Relaxed structures: P63/mmc CuAlO2(11-20) on Pmc21 AlGaN2(100) [wurtzite (11-20)]

1 cell of CuAlO2(11-20) on 2 of AlGaN2(100), with [1-100] along [001]; the film is strained by +3.7% and −3.8% in the plane and +0.3% along its normal. The learned potential PET-MAD placed the film on the substrate, for up to three pairs of terminations. DFT then relaxed up to 6 Å on each side of the interface, with the rest of the substrate held and the rest of the film rigid, and the same atoms of each slab alone.

The interface (50 Al, 26 Cu, 24 Ga, 48 N and 52 O atoms), relaxed in r2SCAN+rVV10:
200
Lattice="5.0877 0 0 0 10.8702 0 0 0 50.4" pbc="T T F"
N 0.616 0.947 7.119
N 3.158 4.485 7.119
N 0.616 6.382 7.119
N 3.158 9.92 7.119
Ga 2.424 0.736 7.298
Ga 4.968 4.695 7.298
Ga 2.424 6.171 7.298
Ga 4.968 10.13 7.298
Al 0.004 1.836 8.626
Al 2.545 3.597 8.625
Al 0.004 7.271 8.626
Al 2.545 9.032 8.625
N 3.204 1.845 8.651
N 0.656 3.588 8.652
N 3.204 7.28 8.651
N 0.656 9.024 8.652
N 0.579 0.953 10.228
N 3.122 4.481 10.227
N 0.579 6.388 10.228
N 3.122 9.916 10.227
Ga 2.541 0.906 10.252
Ga 5.083 4.528 10.252
Ga 2.541 6.341 10.252
Ga 5.083 9.963 10.252
Al 5.086 1.818 11.803
N 3.194 1.85 11.801
N 0.649 3.585 11.802
Al 2.541 3.617 11.803
N 3.194 7.285 11.801
Al 5.086 7.253 11.803
N 0.649 9.02 11.802
Al 2.541 9.052 11.803
N 0.58 0.944 13.371
Ga 2.542 0.915 13.371
N 3.124 4.491 13.371
Ga 5.086 4.52 13.371
N 0.58 6.379 13.371
Ga 2.542 6.35 13.371
N 3.124 9.926 13.371
Ga 5.086 9.955 13.371
Al 0 1.816 14.941
N 3.199 1.854 14.941
N 0.655 3.581 14.941
Al 2.544 3.619 14.941
Al 0 7.251 14.941
N 3.199 7.289 14.941
N 0.655 9.017 14.941
Al 2.544 9.054 14.941
N 0.58 0.944 16.512
Ga 2.542 0.915 16.512
N 3.124 4.491 16.512
Ga 5.086 4.52 16.512
N 0.58 6.379 16.512
Ga 2.542 6.35 16.512
N 3.124 9.926 16.512
Ga 5.086 9.955 16.512
Al 0 1.816 18.083
N 3.199 1.854 18.083
N 0.655 3.581 18.083
Al 2.544 3.619 18.083
Al 0 7.251 18.083
N 3.199 7.289 18.083
N 0.655 9.017 18.083
Al 2.544 9.054 18.083
N 0.595 0.935 19.639
Ga 2.553 0.916 19.65
Ga 2.537 6.342 19.641
N 0.58 6.368 19.641
N 3.122 4.486 19.672
Ga 5.082 4.514 19.66
N 3.127 9.927 19.661
Ga 5.086 9.953 19.653
Al 0.021 1.831 21.178
N 3.223 1.86 21.202
N 0.654 3.597 21.25
Al 5.059 7.249 21.181
N 3.174 7.275 21.2
N 0.643 9.018 21.238
Al 2.541 9.047 21.234
Al 2.552 3.626 21.273
N 0.668 0.929 22.738
Ga 2.624 0.942 22.802
Ga 5.049 4.54 22.828
Ga 2.49 6.322 22.791
N 0.539 6.374 22.764
N 3.135 9.955 22.807
Ga 5.082 9.984 22.798
N 3.107 4.478 22.879
Al 0.033 1.939 24.112
Al 4.89 7.393 24.109
N 3.092 7.342 24.236
N 3.353 1.858 24.305
Al 2.493 9.071 24.345
N 0.723 3.636 24.371
N 0.611 9.013 24.362
Al 2.64 3.565 24.565
O 3.669 4.557 25.921
Cu 2.237 1.04 26.009
O 2.33 10.021 25.965
Cu 3.695 6.445 26.099
Al 0.342 3.849 26.202
Al 0.537 9.244 26.234
O 1.938 2.847 26.368
O 4.166 8.207 26.479
Al 2.902 3.855 27.542
O 1.212 4.853 27.496
Al 3.141 9.276 27.534
O 4.808 10.288 27.508
Cu 4.76 1.208 27.562
O 4.6 2.999 27.611
Cu 1.306 6.64 27.599
O 1.456 8.43 27.628
O 3.794 4.876 28.929
O 2.24 10.316 28.932
Cu 2.168 1.25 28.98
O 2.092 3.063 29.044
Al 0.408 3.974 29
Cu 3.861 6.688 28.98
Al 0.54 9.407 29.007
O 3.942 8.501 29.07
Cu 4.721 1.299 30.426
O 4.679 3.104 30.435
Al 2.986 4.015 30.411
O 1.285 4.929 30.396
Cu 1.317 6.732 30.426
O 1.356 8.537 30.441
Al 3.049 9.453 30.411
O 4.755 10.37 30.401
Cu 2.177 1.311 31.841
O 2.173 3.114 31.843
Al 0.473 4.03 31.842
O 3.864 4.945 31.842
Cu 3.86 6.746 31.84
O 3.861 8.549 31.841
Al 0.475 9.464 31.841
O 2.174 10.379 31.84
Cu 4.721 1.311 33.262
O 4.717 3.114 33.265
Al 3.017 4.03 33.264
O 1.32 4.945 33.264
Cu 1.317 6.746 33.262
O 1.317 8.549 33.263
Al 3.019 9.464 33.263
O 4.718 10.379 33.262
Cu 2.177 1.311 34.684
O 2.173 3.114 34.687
Al 0.473 4.03 34.686
O 3.864 4.945 34.685
Cu 3.86 6.746 34.683
O 3.861 8.549 34.684
Al 0.475 9.464 34.685
O 2.174 10.379 34.684
Cu 4.721 1.311 36.105
O 4.717 3.114 36.108
Al 3.017 4.03 36.107
O 1.32 4.945 36.107
Cu 1.317 6.746 36.105
O 1.317 8.549 36.106
Al 3.019 9.464 36.106
O 4.718 10.379 36.105
Cu 2.177 1.311 37.527
O 2.173 3.114 37.53
Al 0.473 4.03 37.529
O 3.864 4.945 37.529
Cu 3.86 6.746 37.526
O 3.861 8.549 37.528
Al 0.475 9.464 37.528
O 2.174 10.379 37.527
Cu 4.718 1.311 38.934
O 4.713 3.116 38.938
O 1.323 4.942 38.939
Cu 1.323 6.746 38.935
O 1.322 8.55 38.937
O 4.714 10.377 38.937
Al 3.017 4.03 38.981
Al 3.018 9.464 38.98
Al 0.473 4.029 40.329
Al 0.474 9.464 40.329
Cu 2.168 1.311 40.383
O 2.163 3.119 40.4
O 3.873 4.938 40.401
Cu 3.871 6.745 40.382
O 3.872 8.553 40.398
O 2.164 10.373 40.399
Cu 4.695 1.309 41.712
Cu 1.34 6.744 41.713
O 4.664 3.093 41.759
O 1.372 4.961 41.762
O 1.373 8.527 41.758
O 4.665 10.396 41.761
Al 3.017 4.026 41.95
Al 3.019 9.462 41.948
Al 0.474 4.025 43.008
Al 0.475 9.459 43.008
Cu 1.949 1.305 43.263
O 1.966 3.138 43.294
O 4.07 4.908 43.3
Cu 4.092 6.74 43.265
O 4.071 8.573 43.293
O 1.968 10.344 43.298

The strained slab of P63/mmc CuAlO2(11-20) alone (26 Al, 26 Cu and 52 O atoms), relaxed in r2SCAN+rVV10:
104
Lattice="5.0877 0 0 0 10.8702 0 0 0 30.24" pbc="T T F"
O 1.951 3.145 6.509
O 4.059 4.913 6.507
O 4.06 8.58 6.508
O 1.952 10.348 6.506
Cu 1.944 1.311 6.553
Cu 4.068 6.746 6.553
Al 0.461 4.029 6.801
Al 0.462 9.464 6.799
Al 3.005 4.03 7.859
Al 3.006 9.465 7.858
O 4.653 3.096 8.049
O 1.357 4.964 8.047
O 1.358 8.531 8.047
O 4.654 10.399 8.046
Cu 4.691 1.312 8.106
Cu 1.321 6.747 8.106
Cu 2.153 1.313 9.412
O 2.151 3.12 9.402
O 3.86 4.941 9.401
Cu 3.858 6.748 9.411
O 3.86 8.556 9.4
O 2.152 10.376 9.4
Al 0.462 4.031 9.476
Al 0.462 9.466 9.475
Al 3.005 4.032 10.827
Al 3.006 9.467 10.826
Cu 4.704 1.314 10.877
O 4.699 3.119 10.864
O 1.311 4.944 10.863
Cu 1.308 6.749 10.876
O 1.312 8.554 10.862
O 4.7 10.379 10.862
Cu 2.164 1.315 12.275
O 2.16 3.118 12.278
Al 0.461 4.033 12.277
O 3.851 4.948 12.277
Cu 3.848 6.75 12.275
O 3.849 8.552 12.276
Al 0.462 9.467 12.276
O 2.162 10.382 12.275
Cu 4.708 1.315 13.697
O 4.704 3.118 13.7
Al 3.005 4.033 13.699
O 1.307 4.948 13.699
Cu 1.304 6.75 13.697
O 1.305 8.552 13.698
Al 3.006 9.467 13.698
O 4.706 10.382 13.697
Cu 2.164 1.315 15.119
O 2.16 3.118 15.121
Al 0.461 4.033 15.12
O 3.851 4.948 15.12
Cu 3.848 6.75 15.118
O 3.849 8.552 15.119
Al 0.462 9.467 15.12
O 2.162 10.382 15.119
Cu 4.708 1.315 16.54
O 4.704 3.118 16.543
Al 3.005 4.033 16.542
O 1.307 4.948 16.542
Cu 1.304 6.75 16.54
O 1.305 8.552 16.541
Al 3.006 9.467 16.541
O 4.706 10.382 16.54
Cu 2.164 1.315 17.962
O 2.16 3.118 17.965
Al 0.461 4.033 17.964
O 3.851 4.948 17.963
Cu 3.848 6.75 17.961
O 3.849 8.552 17.963
Al 0.462 9.467 17.963
O 2.162 10.382 17.962
Cu 4.705 1.315 19.369
O 4.7 3.119 19.373
Al 3.004 4.034 19.416
O 1.31 4.946 19.374
Cu 1.311 6.75 19.37
O 1.309 8.554 19.372
Al 3.005 9.468 19.415
O 4.702 10.38 19.372
Cu 2.155 1.314 20.818
O 2.151 3.122 20.834
Al 0.461 4.032 20.764
O 3.861 4.942 20.836
Cu 3.859 6.749 20.816
O 3.86 8.556 20.833
Al 0.461 9.467 20.763
O 2.151 10.376 20.834
Cu 4.683 1.313 22.147
Cu 1.328 6.747 22.147
O 4.651 3.096 22.194
O 1.36 4.965 22.197
O 1.36 8.53 22.193
O 4.652 10.4 22.196
Al 3.004 4.03 22.385
Al 3.006 9.466 22.383
Al 0.461 4.028 23.443
Al 0.463 9.462 23.443
Cu 1.936 1.309 23.698
O 1.953 3.142 23.729
O 4.058 4.911 23.735
Cu 4.08 6.744 23.7
O 4.059 8.576 23.728
O 1.956 10.347 23.733

The interface (50 Al, 26 Cu, 24 Ga, 48 N and 52 O atoms), relaxed in r2SCAN+rVV10:
200
Lattice="5.0877 0 0 0 10.8702 0 0 0 50.4" pbc="T T F"
N 3.234 1.844 7.114
N 0.689 3.591 7.114
N 3.234 7.279 7.114
N 0.689 9.027 7.114
Al 4.994 1.993 7.325
Al 2.449 3.441 7.329
Al 4.994 7.428 7.325
Al 2.449 8.876 7.329
Ga 2.554 0.9 8.63
Ga 0.01 4.534 8.631
Ga 2.554 6.335 8.63
Ga 0.01 9.969 8.631
N 0.597 0.937 8.682
N 3.14 4.497 8.684
N 0.597 6.372 8.682
N 3.14 9.932 8.684
N 3.195 1.842 10.248
N 0.65 3.593 10.248
N 3.195 7.277 10.248
N 0.65 9.028 10.248
Al 0.003 1.819 10.272
Al 2.546 3.615 10.273
Al 0.003 7.254 10.272
Al 2.546 9.05 10.273
N 0.588 0.94 11.825
Ga 2.547 0.913 11.822
Ga 0.003 4.521 11.822
N 3.132 4.494 11.826
Ga 2.547 6.348 11.822
N 0.588 6.375 11.825
N 3.132 9.929 11.826
Ga 0.003 9.956 11.822
Al 0 1.816 13.391
N 3.199 1.854 13.391
N 0.655 3.581 13.391
Al 2.544 3.619 13.391
Al 0 7.251 13.391
N 3.199 7.289 13.391
N 0.655 9.017 13.391
Al 2.544 9.054 13.391
N 0.58 0.944 14.961
Ga 2.542 0.915 14.961
N 3.124 4.491 14.961
Ga 5.086 4.52 14.961
N 0.58 6.379 14.961
Ga 2.542 6.35 14.961
N 3.124 9.926 14.961
Ga 5.086 9.955 14.961
Al 0 1.816 16.532
N 3.199 1.854 16.532
N 0.655 3.581 16.532
Al 2.544 3.619 16.532
Al 0 7.251 16.532
N 3.199 7.289 16.532
N 0.655 9.017 16.532
Al 2.544 9.054 16.532
N 0.58 0.944 18.103
Ga 2.542 0.915 18.103
N 3.124 4.491 18.103
Ga 5.086 4.52 18.103
N 0.58 6.379 18.103
Ga 2.542 6.35 18.103
N 3.124 9.926 18.103
Ga 5.086 9.955 18.103
Al 0.003 1.822 19.683
N 3.198 1.848 19.694
N 0.659 3.587 19.677
Al 2.551 3.617 19.678
Al 5.081 7.243 19.673
N 3.189 7.279 19.684
N 0.649 9.012 19.655
Al 2.537 9.049 19.65
Ga 0.005 4.522 21.237
N 3.14 4.485 21.241
N 0.579 6.372 21.246
N 3.116 9.951 21.18
Ga 5.062 9.986 21.171
Ga 2.553 0.938 21.298
N 0.584 0.969 21.274
Ga 2.541 6.338 21.269
N 0.641 9.015 22.724
Al 2.514 9.043 22.733
N 0.715 3.597 22.843
N 3.182 7.304 22.824
Al 5.055 7.279 22.792
Al 0.02 1.846 22.865
N 3.22 1.89 22.911
Al 2.608 3.663 22.872
Ga 4.942 10.056 24.068
Ga 0.007 4.669 24.248
N 3.092 9.977 24.157
N 3.25 4.622 24.323
N 0.593 0.883 24.39
N 0.616 6.503 24.357
Ga 2.55 0.905 24.479
Ga 2.593 6.42 24.494
O 3.64 7.558 26.003
O 1.895 2.258 26.096
Cu 1.915 4.06 26.097
Cu 3.576 9.463 26.137
O 3.679 0.523 26.244
Al 0.252 1.359 26.2
Al 0.254 6.796 26.206
O 1.851 5.839 26.416
Al 2.797 1.47 27.542
O 4.506 2.382 27.53
O 1.093 7.818 27.515
O 1.104 0.513 27.607
Cu 4.565 4.166 27.603
O 4.492 5.954 27.635
Al 2.804 6.846 27.564
Cu 1.067 9.598 27.585
Cu 3.637 9.642 28.923
O 3.645 0.583 29.01
Al 0.248 1.488 29.001
O 1.946 2.4 28.969
Cu 1.945 4.209 29.01
Al 0.258 6.921 29.011
O 3.644 7.833 28.962
O 1.943 6.022 29.056
O 1.097 0.602 30.433
Al 2.794 1.509 30.414
O 4.492 2.425 30.41
Cu 4.494 4.231 30.428
O 4.491 6.039 30.441
Al 2.797 6.953 30.425
O 1.093 7.871 30.415
Cu 1.09 9.67 30.436
O 3.638 0.608 31.847
Al 0.251 1.523 31.847
O 1.951 2.438 31.846
Cu 1.953 4.241 31.846
O 1.949 6.044 31.849
Al 0.249 6.959 31.848
O 3.64 7.874 31.848
Cu 3.637 9.676 31.846
O 1.094 0.608 33.268
Al 2.795 1.523 33.269
O 4.495 2.438 33.268
Cu 4.497 4.241 33.268
O 4.493 6.044 33.271
Al 2.793 6.959 33.27
O 1.096 7.874 33.269
Cu 1.093 9.676 33.267
O 3.638 0.608 34.69
Al 0.251 1.523 34.69
O 1.951 2.438 34.689
Cu 1.953 4.241 34.689
O 1.949 6.044 34.692
Al 0.249 6.959 34.691
O 3.64 7.874 34.691
Cu 3.637 9.676 34.689
O 1.094 0.608 36.112
Al 2.795 1.523 36.112
O 4.495 2.438 36.111
Cu 4.497 4.241 36.111
O 4.493 6.044 36.114
Al 2.793 6.959 36.113
O 1.096 7.874 36.112
Cu 1.093 9.676 36.111
O 3.638 0.608 37.533
Al 0.251 1.523 37.534
O 1.951 2.438 37.533
Cu 1.953 4.241 37.533
O 1.949 6.044 37.535
Al 0.249 6.959 37.535
O 3.64 7.874 37.534
Cu 3.637 9.676 37.532
O 1.098 0.61 38.943
O 4.49 2.436 38.943
Cu 4.494 4.241 38.94
O 4.489 6.045 38.944
O 1.099 7.872 38.945
Cu 1.1 9.676 38.941
Al 2.794 1.524 38.985
Al 2.793 6.96 38.986
Al 0.25 1.523 40.334
Al 0.249 6.958 40.335
O 3.649 0.612 40.403
O 1.94 2.432 40.405
Cu 1.944 4.24 40.388
O 1.94 6.048 40.405
O 3.649 7.868 40.406
Cu 3.647 9.675 40.387
Cu 4.471 4.239 41.717
Cu 1.117 9.674 41.718
O 1.149 0.586 41.763
O 4.441 2.456 41.766
O 4.44 6.022 41.764
O 1.149 7.891 41.768
Al 2.795 1.521 41.954
Al 2.793 6.956 41.956
Al 0.252 1.518 43.013
Al 0.25 6.954 43.014
O 3.848 0.632 43.298
O 1.744 2.403 43.304
Cu 1.725 4.235 43.269
O 1.742 6.068 43.3
O 3.847 7.837 43.306
Cu 3.868 9.67 43.27
